Orthorhombic LaZr2Si from first principles

LaZr2Si was built from LaZr2Sn (Cmcm; itself a constructed crystal) by replacing Sn by Si.

Structure relaxed by r2SCAN in a DFT program. Relaxed separately: the hybrid HSE06, PBEsol and the machine-learned potential MACE-MPA-0.

Computing times, on virtual CPUs of a shared Intel Xeon server
Method | k-points | One run
r2SCAN | 9×8×8 | 2.6 min on 2 CPUs
PBEsol | 9×8×8 | 4.3 min on 1 CPU
r2SCAN+SOC | 9×8×8 | 5.9 min on 2 CPUs
HSE06 | 7×7×7 | 2.2 min on 8 CPUs
MACE-MPA-0 | n/a | under 1 s on 1 CPU
One run is the wall time to compute the 8-atom cell from scratch, at fixed geometry with those k-points, plus any analysis of its bands, orbitals and charges, which differs between methods.

HSE06 tends to make a metal's bands too wide and its moments too large, so a GGA is often nearer to measurement. The density of states is a broadened average over interpolated bands, and can be 20% or more from the value at the Fermi level itself.

Property | Method and value
Formation energy (eV/atom) | r2SCAN gives −0.462, HSE06 gives −0.472, PBEsol gives −0.448, MACE-MPA-0 gives −0.454
Volume per atom (Å³) | r2SCAN gives 24.85, HSE06 gives 25.10, PBEsol gives 23.51, MACE-MPA-0 gives 24.08
Density of states at E_F (states/eV per atom) | r2SCAN gives 1.18, HSE06 gives 0.83, PBEsol gives 1.25

It has no band gap in r2SCAN, and the states at the Fermi level are mainly Zr d and La d. It has none in HSE06 either.

At 0 K, PBEsol finds it unstable against strain.

The crystal is orthorhombic (Cmcm). Its primitive cell in POSCAR format:
LaZr2Si
1.0
0 0 -4.309
-4.3061 0 0
-2.153 10.7146 0
Zr Si La
4 2 2
Direct
0.75 0.4452 0.1096
0.25 0.5548 0.8904
0.75 0.056 0.888
0.25 0.944 0.112
0.75 0.649 0.702
0.25 0.351 0.298
0.75 0.8069 0.3862
0.25 0.1931 0.6138